Relaxed structures: P-6m2 NbN(10-11) on Pm-3m NdB6(111)

8 cells of NbN(10-11) on 3 of NdB6(111), with [1-210] along [10-1]; the film is strained by −1.1% and −1.4% in the plane and +0.7% along its normal. The learned potential PET-MAD placed the film on the substrate, for up to three pairs of terminations. DFT then relaxed up to 6 Å on each side of the interface, with the rest of the substrate held and the rest of the film rigid, and the same atoms of each slab alone.

The interface (90 B, 56 N, 56 Nb and 15 Nd atoms), relaxed in r2SCAN+rVV10:
217
Lattice="5.8326 0 0 -2.9163 15.1534 0 0 0 38.4" pbc="T T F"
B 0.806 0.465 7.179
B 5.028 0.463 7.184
B 2.919 4.123 7.181
B 2.112 5.514 7.184
B 3.723 5.516 7.179
B 0.003 9.175 7.181
B -0.804 10.566 7.184
B 0.806 10.567 7.179
B 2.919 14.226 7.181
Nd -0.007 3.367 7.594
Nd 2.909 8.418 7.594
Nd -0.007 13.469 7.594
B 2.059 1.19 7.924
B 3.775 1.189 7.925
B 2.917 2.673 7.919
B -0.858 6.241 7.924
B 0.859 6.24 7.925
B 0 7.724 7.919
B -2.057 11.292 7.925
B 2.059 11.292 7.924
B 2.917 12.775 7.919
B 2.916 0.687 9.406
B 2.05 2.186 9.402
B 3.78 2.185 9.404
B -0.001 5.738 9.406
B -0.867 7.237 9.402
B 0.864 7.236 9.404
B 2.916 10.789 9.406
B -2.053 12.287 9.404
B 2.05 12.288 9.402
Nd 2.919 5.046 9.958
Nd 0.002 10.098 9.958
Nd -2.914 15.149 9.958
B 0.876 2.863 10.382
B 4.954 2.863 10.384
B -0.003 4.383 10.385
B 2.037 7.915 10.384
B 3.792 7.914 10.382
B 2.913 9.434 10.385
B -0.879 12.966 10.384
B 0.876 12.966 10.382
B -0.003 14.485 10.385
B 0.001 2.361 11.825
B 0.872 3.872 11.825
B 4.959 3.873 11.825
B 2.917 7.412 11.825
B 2.043 8.924 11.825
B 3.789 8.923 11.825
B 0.001 12.463 11.825
B -0.874 13.975 11.825
B 0.872 13.974 11.825
Nd 2.916 1.684 12.344
Nd 0 6.735 12.344
Nd 2.916 11.786 12.344
B 0.006 0.98 12.76
B 2.032 4.543 12.758
B 3.775 4.542 12.764
B 2.899 6.057 12.757
B -0.887 9.647 12.82
B 0.891 9.637 12.827
B 0.012 11.16 12.848
B -2.042 14.605 12.783
B 2.046 14.605 12.79
B 0.896 0.477 14.179
B 4.968 0.487 14.188
B 2.89 4.025 14.189
B 2.004 5.568 14.169
B 3.759 5.551 14.18
B -0.014 9.126 14.227
B -0.884 10.65 14.296
B 0.905 10.639 14.316
B 2.93 14.082 14.254
Nd 2.912 8.405 14.672
Nd 0.018 13.497 14.71
Nd -0.048 3.331 14.755
B 2.069 1.138 15.136
B 2.922 2.666 15.13
B -0.922 6.255 15.102
B 0.825 6.276 15.105
B -0.089 7.762 15.122
B 3.815 1.169 15.15
B -1.986 11.275 15.425
B 2.036 11.288 15.44
B 2.951 12.785 15.384
B -0.054 5.737 16.515
B 2.943 0.632 16.614
B 2.042 2.154 16.574
B 3.775 2.189 16.628
B -0.952 7.215 16.578
B 0.79 7.283 16.581
Nd 0.03 0.07 16.724
Nd 2.721 5.155 16.813
B 2.974 10.737 16.916
B -1.949 12.338 16.912
B 2.075 12.305 16.939
Nd -0.004 9.901 16.959
B 0 4.319 17.215
B 2.038 8.131 17.182
B 0.888 2.954 17.424
B 3.6 7.776 17.436
B 4.914 2.967 17.55
B 0.119 14.56 17.766
B 3.017 9.294 18.035
B -0.839 13.114 18.112
B 1.072 13.134 18.107
Nb 1.712 7.513 19.297
Nb 3.132 11.404 19.294
Nb 3.232 3.639 19.441
Nb -1.196 7.505 19.39
Nb 1.635 0.11 19.507
Nb 4.551 0.109 19.516
Nb 0.242 3.692 19.484
Nb 0.189 11.372 19.519
N 1.749 5.401 19.738
N 0.204 9.2 19.704
N 3.094 9.238 19.652
N -1.242 13.048 19.693
N 1.587 13.063 19.676
N 4.608 5.4 19.838
N 0.21 1.631 20.024
N 3.122 1.642 19.966
Nb 0.246 5.891 21.327
Nb 3.149 5.886 21.321
Nb -1.257 9.684 21.292
Nb 1.664 9.679 21.289
Nb 3.105 13.489 21.325
Nb 0.191 13.499 21.355
Nb 1.672 2.122 21.46
Nb 4.589 2.121 21.463
N -1.248 7.527 21.64
N 3.113 11.312 21.586
N 3.137 3.753 21.712
N 1.686 7.525 21.658
N 0.199 11.308 21.67
N -1.26 15.091 21.707
N 1.653 15.091 21.709
N 0.229 3.754 21.75
Nb 0.206 0.425 23.316
Nb 3.121 0.427 23.316
Nb 1.675 4.249 23.307
Nb 4.593 4.251 23.304
Nb 0.216 8.023 23.259
Nb 3.127 8.02 23.26
Nb -1.259 11.798 23.265
Nb 1.666 11.798 23.263
N 1.667 2.057 23.644
N 4.583 2.057 23.645
N 0.217 5.866 23.6
N 3.133 5.864 23.599
N -1.252 9.636 23.578
N 1.671 9.634 23.58
N 0.204 13.404 23.604
N 3.12 13.405 23.59
Nb 0.209 2.559 25.209
Nb 3.126 2.559 25.209
Nb 1.667 6.347 25.209
Nb 4.584 6.347 25.209
Nb 0.209 10.136 25.209
Nb 3.126 10.136 25.209
Nb -1.249 13.924 25.209
Nb 1.667 13.924 25.209
N 0.211 0.387 25.53
N 3.127 0.387 25.53
N 1.669 4.175 25.53
N 4.585 4.175 25.53
N 0.211 7.964 25.53
N 3.127 7.964 25.53
N -1.247 11.752 25.53
N 1.669 11.752 25.53
Nb 1.669 0.891 27.127
Nb 4.585 0.891 27.127
Nb 0.21 4.679 27.127
Nb 3.127 4.679 27.127
Nb -1.248 8.468 27.127
Nb 1.669 8.468 27.127
Nb 0.21 12.256 27.127
Nb 3.127 12.256 27.127
N 0.212 2.503 27.442
N 3.128 2.503 27.442
N 1.67 6.291 27.442
N 4.586 6.291 27.442
N 0.212 10.08 27.442
N 3.128 10.08 27.442
N -1.246 13.868 27.442
N 1.67 13.868 27.442
Nb 1.67 3.001 29.062
Nb 4.586 3.001 29.062
Nb 0.212 6.79 29.062
Nb 3.128 6.79 29.062
Nb -1.246 10.578 29.062
Nb 1.67 10.578 29.062
Nb -2.705 14.366 29.062
Nb 0.212 14.366 29.062
N 1.67 0.84 29.362
N 4.586 0.84 29.362
N 0.212 4.628 29.362
N 3.128 4.628 29.362
N -1.246 8.417 29.362
N 1.67 8.417 29.362
N 0.212 12.205 29.362
N 3.128 12.205 29.362
Nb 0.214 1.373 30.957
Nb 3.13 1.373 30.957
Nb 1.672 5.161 30.957
Nb 4.588 5.161 30.957
Nb 0.214 8.95 30.957
Nb 3.13 8.95 30.957
Nb -1.244 12.738 30.957
Nb 1.672 12.738 30.957
N 1.669 2.863 31.201
N 4.586 2.863 31.201
N 0.211 6.651 31.201
N 3.127 6.651 31.201
N -1.247 10.44 31.201
N 1.669 10.44 31.201
N -2.705 14.228 31.201
N 0.211 14.228 31.201

The strained slab of P-6m2 NbN(10-11) alone (56 N and 56 Nb atoms), relaxed in r2SCAN+rVV10:
112
Lattice="5.8326 0 0 -2.9163 15.1534 0 0 0 25.6" pbc="T T F"
Nb 1.621 0.014 6.908
Nb 4.538 0.014 6.907
Nb 0.163 3.803 6.907
Nb 3.08 3.803 6.908
Nb -1.295 7.591 6.907
Nb 1.621 7.591 6.908
Nb 0.163 11.38 6.908
Nb 3.08 11.379 6.907
N 0.163 1.688 7.26
N 3.079 1.688 7.26
N 1.621 5.477 7.26
N 4.537 5.477 7.26
N 0.163 9.265 7.26
N 3.079 9.265 7.26
N -1.295 13.053 7.26
N 1.621 13.053 7.26
Nb 1.621 2.15 8.804
Nb 4.538 2.15 8.804
Nb 0.163 5.938 8.804
Nb 3.08 5.938 8.804
Nb -1.295 9.726 8.804
Nb 1.621 9.726 8.804
Nb 0.163 13.515 8.804
Nb 3.08 13.515 8.804
N 0.163 3.778 9.101
N 3.079 3.778 9.101
N -1.295 7.566 9.101
N 1.621 7.566 9.101
N 0.163 11.354 9.101
N 3.08 11.354 9.101
N -1.295 15.143 9.101
N 1.621 15.143 9.101
Nb 0.163 0.469 10.729
Nb 3.079 0.469 10.729
Nb 1.621 4.257 10.729
Nb 4.537 4.257 10.729
Nb 0.163 8.045 10.729
Nb 3.079 8.045 10.729
Nb -1.295 11.834 10.729
Nb 1.621 11.834 10.729
N 1.621 2.089 11.046
N 4.537 2.089 11.046
N 0.163 5.877 11.046
N 3.079 5.877 11.046
N -1.295 9.666 11.046
N 1.621 9.666 11.046
N 0.163 13.454 11.046
N 3.079 13.454 11.046
Nb 0.163 2.588 12.651
Nb 3.079 2.588 12.651
Nb 1.621 6.376 12.651
Nb 4.537 6.376 12.651
Nb 0.163 10.164 12.651
Nb 3.079 10.164 12.651
Nb -1.295 13.953 12.651
Nb 1.621 13.953 12.651
N 0.164 0.416 12.972
N 3.081 0.416 12.972
N 1.623 4.204 12.972
N 4.539 4.204 12.972
N 0.164 7.992 12.972
N 3.081 7.992 12.972
N -1.294 11.781 12.972
N 1.623 11.781 12.972
Nb 1.622 0.919 14.569
Nb 4.538 0.919 14.569
Nb 0.164 4.708 14.569
Nb 3.08 4.708 14.569
Nb -1.294 8.496 14.569
Nb 1.622 8.496 14.569
Nb 0.164 12.285 14.569
Nb 3.08 12.285 14.569
N 0.165 2.532 14.884
N 3.081 2.532 14.884
N 1.623 6.32 14.884
N 4.54 6.32 14.884
N 0.165 10.108 14.884
N 3.081 10.108 14.884
N -1.293 13.897 14.884
N 1.623 13.897 14.884
Nb 1.623 3.03 16.505
Nb 4.54 3.03 16.505
Nb 0.165 6.818 16.505
Nb 3.081 6.818 16.505
Nb -1.293 10.607 16.505
Nb 1.623 10.607 16.505
Nb -2.751 14.395 16.505
Nb 0.165 14.395 16.505
N 1.623 0.869 16.804
N 4.54 0.869 16.804
N 0.165 4.657 16.804
N 3.082 4.657 16.804
N -1.293 8.445 16.804
N 1.623 8.445 16.804
N 0.165 12.234 16.804
N 3.082 12.234 16.804
Nb 0.167 1.402 18.399
Nb 3.084 1.402 18.399
Nb 1.626 5.19 18.399
Nb 4.542 5.19 18.399
Nb 0.167 8.978 18.399
Nb 3.084 8.978 18.399
Nb -1.291 12.767 18.399
Nb 1.626 12.767 18.399
N 1.623 2.892 18.643
N 4.539 2.892 18.643
N 0.165 6.68 18.643
N 3.081 6.68 18.643
N -1.293 10.468 18.643
N 1.623 10.468 18.643
N 0.165 14.257 18.643
N 3.081 14.257 18.643
